Relaxed point defects in HfMoC2 (R3m)

Each is one defect in a periodic cell, named by the atoms that it adds and removes. Nearby atoms may have rearranged, and its site needn't be the most stable one. Unless it was free, the lattice is the bulk crystal's, which may come from another functional.

One interstitial He atom (C32HeHf16Mo16), relaxed in r2SCAN with the lattice free:
65
Lattice="-6.242 -3.6038 -5.44 0 -7.2076 5.44 -6.242 3.6038 5.44" pbc="T T T"
Mo -6.209 -3.595 -2.549
C -6.215 -7.212 -1.311
C -7.783 -4.504 -1.309
C -4.657 -4.507 -1.309
C -9.344 -1.793 -1.311
C -6.222 -1.796 -1.309
C -3.102 -1.802 -1.346
Hf -7.782 -8.106 0.013
Hf -9.344 -5.405 0.012
Hf -6.224 -5.408 0.013
Hf -10.902 -2.702 0.013
Hf -7.786 -2.702 0.013
Hf -4.684 -2.715 -0.01
Hf -12.463 0.001 0.017
Hf -9.344 0.002 0.007
Hf -6.224 0.001 0.017
He -3.102 -1.802 0.927
C -6.219 -9.005 1.539
C -7.783 -6.307 1.538
C -4.664 -6.312 1.539
C -9.344 -3.603 1.538
C -6.226 -3.606 1.539
C -10.899 -0.899 1.539
C -7.789 -0.899 1.539
C -3.102 -3.683 1.587
C -4.731 -0.861 1.587
C -1.473 -0.861 1.587
Mo -7.783 -8.104 2.887
Mo -4.661 -8.109 2.877
Mo -9.344 -5.405 2.884
Mo -6.226 -5.407 2.887
Mo -3.102 -5.422 2.891
Mo -10.901 -2.705 2.887
Mo -7.787 -2.705 2.887
Mo -4.678 -2.712 2.897
Mo -1.525 -2.712 2.897
Mo -9.344 0.001 2.877
Mo -6.237 0.008 2.891
Mo -3.102 0.019 2.897
C -10.904 -6.306 4.124
C -7.783 -6.306 4.124
C -4.667 -6.31 4.131
C -1.537 -6.31 4.131
C -9.344 -3.604 4.124
C -6.23 -3.608 4.129
C -3.102 -3.604 4.131
C -7.788 -0.903 4.131
C -4.663 -0.901 4.131
C -6.223 1.808 4.131
Hf -3.102 -7.182 5.43
Hf -10.902 -4.506 5.447
Hf -7.785 -4.506 5.447
Hf -7.761 0.888 5.43
Hf -4.664 -4.502 5.453
Hf -9.344 -1.803 5.457
Hf -6.222 -1.804 5.453
C -9.344 -5.405 6.966
C -6.227 -5.402 6.979
C -3.102 -5.401 6.979
C -7.782 -2.708 6.979
C -4.663 -2.703 6.978
C -6.219 -0.002 6.979
Mo -7.784 -4.505 8.317
Mo -4.662 -4.501 8.327
Mo -6.219 -1.804 8.327

One interstitial B atom (BC32Hf16Mo16), relaxed in r2SCAN with the lattice free:
65
Lattice="-6.2249 -3.5939 -5.4701 0 -7.1879 5.47 -6.2249 3.5939 5.4701" pbc="T T T"
B -6.23 -5.387 -3.934
Mo -6.23 -3.543 -2.527
C -6.23 -7.195 -1.305
C -7.795 -4.483 -1.305
C -4.664 -4.483 -1.305
C -9.334 -1.79 -1.339
C -6.23 -1.775 -1.298
C -3.125 -1.79 -1.339
Hf -7.787 -8.088 0.027
Hf -4.673 -8.088 0.027
Hf -9.348 -5.385 0.027
Hf -6.23 -5.387 0.04
Hf -3.112 -5.385 0.027
Hf -7.791 -2.688 0.027
Hf -4.669 -2.688 0.027
Hf -9.359 -0.006 0.01
Hf -3.1 -0.006 0.01
C -6.23 -8.978 1.544
C -7.788 -6.287 1.549
C -4.671 -6.287 1.549
C -9.34 -3.591 1.544
C -6.23 -3.587 1.549
C -3.12 -3.591 1.544
C -11.008 -0.958 1.5
C -1.452 -0.958 1.5
C -7.797 -0.893 1.536
C -4.663 -0.893 1.536
Mo -7.78 -8.088 2.899
Mo -4.679 -8.088 2.899
Mo -9.344 -5.379 2.899
Mo -6.23 -5.387 2.9
Mo -3.115 -5.379 2.899
Mo -10.857 -2.715 2.943
Mo -7.794 -2.693 2.899
Mo -4.665 -2.693 2.899
Mo -1.602 -2.715 2.943
Mo -9.341 0.005 2.909
Mo -6.23 -0.002 2.864
Mo -3.119 0.005 2.909
C -6.23 1.801 4.037
C -10.892 -6.28 4.131
C -7.793 -6.29 4.143
C -4.666 -6.29 4.143
C -1.567 -6.28 4.131
C -6.23 -3.581 4.143
C -7.788 -0.903 4.131
C -4.672 -0.903 4.131
C -9.327 -3.599 4.172
C -3.133 -3.599 4.172
Hf -7.776 0.908 5.416
Hf -4.683 0.908 5.416
Hf -6.23 -7.178 5.464
Hf -7.78 -4.492 5.464
Hf -4.679 -4.492 5.464
Hf -6.23 -1.773 5.48
C -9.346 -5.397 7.006
C -6.23 -5.387 6.982
C -3.113 -5.397 7.006
C -7.779 -2.683 7.006
C -4.68 -2.683 7.006
C -6.23 0.13 6.97
Mo -7.791 -4.486 8.334
Mo -4.668 -4.486 8.334
Mo -6.23 -1.795 8.379
Hf -6.23 -3.601 10.886

One interstitial Cu atom (C32CuHf16Mo16), relaxed in r2SCAN with the lattice free:
65
Lattice="-6.264 -3.6165 -5.4589 0 -7.2331 5.4589 -6.264 3.6165 5.4589" pbc="T T T"
Cu -6.264 -5.426 -3.842
Mo -6.264 -3.459 -2.525
C -6.264 -7.246 -1.33
C -7.84 -4.516 -1.33
C -4.688 -4.516 -1.33
C -9.382 -1.806 -1.345
C -6.264 -1.756 -1.287
C -3.147 -1.806 -1.345
Hf -7.836 -8.133 0.007
Hf -4.693 -8.133 0.007
Hf -9.394 -5.434 0.007
Hf -6.264 -5.426 -0.022
Hf -3.135 -5.434 0.007
Hf -7.823 -2.712 0.007
Hf -4.706 -2.712 0.007
C -6.264 -9.021 1.523
C -7.83 -6.33 1.528
C -4.698 -6.33 1.528
C -9.378 -3.629 1.523
C -6.264 -3.617 1.528
C -3.151 -3.629 1.523
C -10.873 -0.854 1.497
C -7.831 -0.899 1.525
C -4.698 -0.899 1.525
C -1.655 -0.854 1.497
Mo -7.824 -8.13 2.887
Mo -4.704 -8.13 2.887
Mo -9.386 -5.425 2.887
Mo -6.264 -5.426 2.874
Mo -3.143 -5.425 2.887
Mo -10.825 -2.793 2.934
Mo -1.704 -2.793 2.934
Mo -7.826 -2.723 2.887
Mo -4.702 -2.723 2.887
Mo -9.387 0.004 2.871
Mo -6.264 -0.005 2.876
Mo -3.142 0.004 2.871
C -10.952 -6.319 4.114
C -7.818 -6.323 4.122
C -4.71 -6.323 4.122
C -1.577 -6.319 4.114
C -6.264 -3.631 4.122
C -7.834 -0.92 4.114
C -4.694 -0.92 4.114
C -6.264 1.807 4.101
C -9.35 -3.644 4.172
C -3.178 -3.644 4.172
Hf -9.386 -7.228 5.436
Hf -3.143 -7.228 5.436
Hf -6.264 -1.822 5.436
Hf -7.88 0.874 5.38
Hf -4.649 0.874 5.38
Hf -6.264 -7.221 5.466
Hf -7.819 -4.528 5.466
Hf -4.71 -4.528 5.466
C -9.391 -5.43 6.984
C -6.264 -5.426 6.998
C -3.137 -5.43 6.984
C -7.825 -2.716 6.984
C -4.704 -2.716 6.984
C -6.264 -0.104 6.956
Mo -7.833 -4.52 8.335
Mo -4.695 -4.52 8.335
Mo -6.264 -1.821 8.33
Hf -6.264 -3.56 10.839

One interstitial Li atom (C32Hf16LiMo16), relaxed in r2SCAN with the lattice free:
65
Lattice="-6.2477 -3.6071 -5.4443 0 -7.2143 5.4443 -6.2477 3.6071 5.4443" pbc="T T T"
Li -6.248 -5.412 -3.952
Mo -6.248 -3.553 -2.542
C -6.248 -7.221 -1.322
C -7.815 -4.507 -1.322
C -4.681 -4.507 -1.322
C -9.359 -1.802 -1.336
C -6.248 -1.787 -1.31
C -3.137 -1.802 -1.336
Hf -7.814 -8.112 0.005
Hf -4.682 -8.112 0.005
Hf -9.37 -5.418 0.005
Hf -6.248 -5.412 -0.001
Hf -3.126 -5.418 0.005
Hf -7.803 -2.705 0.005
Hf -4.693 -2.705 0.005
C -6.248 -9.013 1.521
C -7.81 -6.314 1.525
C -4.686 -6.314 1.525
C -9.367 -3.611 1.521
C -6.248 -3.609 1.525
C -3.129 -3.611 1.521
C -10.893 -0.879 1.512
C -7.81 -0.899 1.521
C -4.686 -0.899 1.521
C -1.603 -0.879 1.512
Mo -7.806 -8.116 2.877
Mo -4.69 -8.116 2.877
Mo -9.369 -5.409 2.877
Mo -6.248 -5.412 2.875
Mo -3.127 -5.409 2.877
Mo -10.886 -2.734 2.902
Mo -7.811 -2.71 2.877
Mo -4.685 -2.71 2.877
Mo -1.61 -2.734 2.902
Mo -9.368 0.001 2.868
Mo -6.248 -0.002 2.873
Mo -3.128 0.001 2.868
C -10.925 -6.304 4.109
C -7.805 -6.311 4.116
C -4.691 -6.311 4.116
C -1.571 -6.304 4.109
C -9.357 -3.617 4.134
C -6.248 -3.614 4.116
C -3.139 -3.617 4.134
C -7.814 -0.916 4.109
C -4.682 -0.916 4.109
C -6.248 1.802 4.117
Hf -9.364 -7.211 5.431
Hf -6.248 -7.21 5.446
Hf -3.132 -7.211 5.431
Hf -7.805 -4.513 5.446
Hf -4.691 -4.513 5.446
Hf -6.248 -1.814 5.431
Hf -7.855 0.874 5.389
Hf -4.641 0.874 5.389
C -9.368 -5.414 6.965
C -6.248 -5.412 6.973
C -3.128 -5.414 6.965
C -7.806 -2.709 6.965
C -4.69 -2.709 6.965
C -6.248 -0.048 6.957
Mo -7.811 -4.51 8.317
Mo -4.685 -4.51 8.317
Mo -6.248 -1.809 8.312
Hf -6.248 -3.556 10.834

One interstitial N atom (C32Hf16Mo16N), relaxed in r2SCAN with the lattice free:
65
Lattice="-6.2497 -3.6082 -5.4756 0 -7.2165 5.4756 -6.2497 3.6082 5.4756" pbc="T T T"
Mo -6.236 -3.606 -2.619
C -7.793 -4.52 -1.417
C -9.372 -1.785 -1.417
C -6.204 -1.78 -1.392
C -3.122 -1.804 -1.371
C -6.269 -7.223 -1.333
C -4.691 -4.489 -1.333
Hf -7.763 -2.68 -0.087
Hf -4.692 -8.123 0
Hf -6.259 -5.405 -0.014
Hf -3.122 -5.404 0
Hf -4.677 -2.698 -0.028
Hf -9.372 -0.015 -0.014
N -9.372 -3.609 0.703
C -6.253 -9.024 1.509
C -7.828 -6.305 1.514
C -4.695 -6.309 1.522
C -6.265 -3.597 1.514
C -3.122 -3.601 1.509
C -10.936 -0.923 1.514
C -7.808 -0.923 1.514
C -4.685 -0.903 1.5
C -1.559 -0.903 1.5
C -9.372 -3.609 2.017
Mo -3.122 0 2.831
Mo -7.802 -8.11 2.857
Mo -4.681 -8.117 2.86
Mo -6.253 -5.409 2.874
Mo -3.122 -5.417 2.86
Mo -4.688 -2.717 2.857
Mo -1.556 -2.717 2.857
Mo -9.372 -0.007 2.874
Mo -6.258 0.002 2.857
Mo -9.372 -5.486 2.961
Mo -10.998 -2.67 2.961
Mo -7.746 -2.67 2.961
C -10.95 -6.331 4.143
C -7.793 -6.331 4.143
C -4.684 -6.315 4.105
C -1.56 -6.315 4.105
C -3.122 -3.658 4.083
C -6.225 -3.614 4.143
C -7.803 -0.88 4.143
C -4.702 -0.912 4.059
C -6.29 1.829 4.083
C -9.372 -3.609 4.224
Hf -6.236 -7.214 5.447
Hf -3.122 -7.217 5.433
Hf -4.681 -4.521 5.447
Hf -1.563 -4.521 5.447
Hf -3.122 -1.858 5.388
Hf -7.817 0.91 5.447
Hf -4.731 0.929 5.388
Hf -7.802 -4.515 5.476
Hf -6.235 -1.797 5.461
C -9.372 -5.425 6.998
C -6.241 -5.416 6.985
C -3.122 -5.412 6.976
C -7.799 -2.7 6.998
C -4.666 -2.697 6.989
C -6.229 0.012 6.989
Mo -7.813 -4.509 8.336
Mo -4.692 -4.502 8.332
Mo -6.241 -1.801 8.349
Hf -6.258 -3.606 10.923
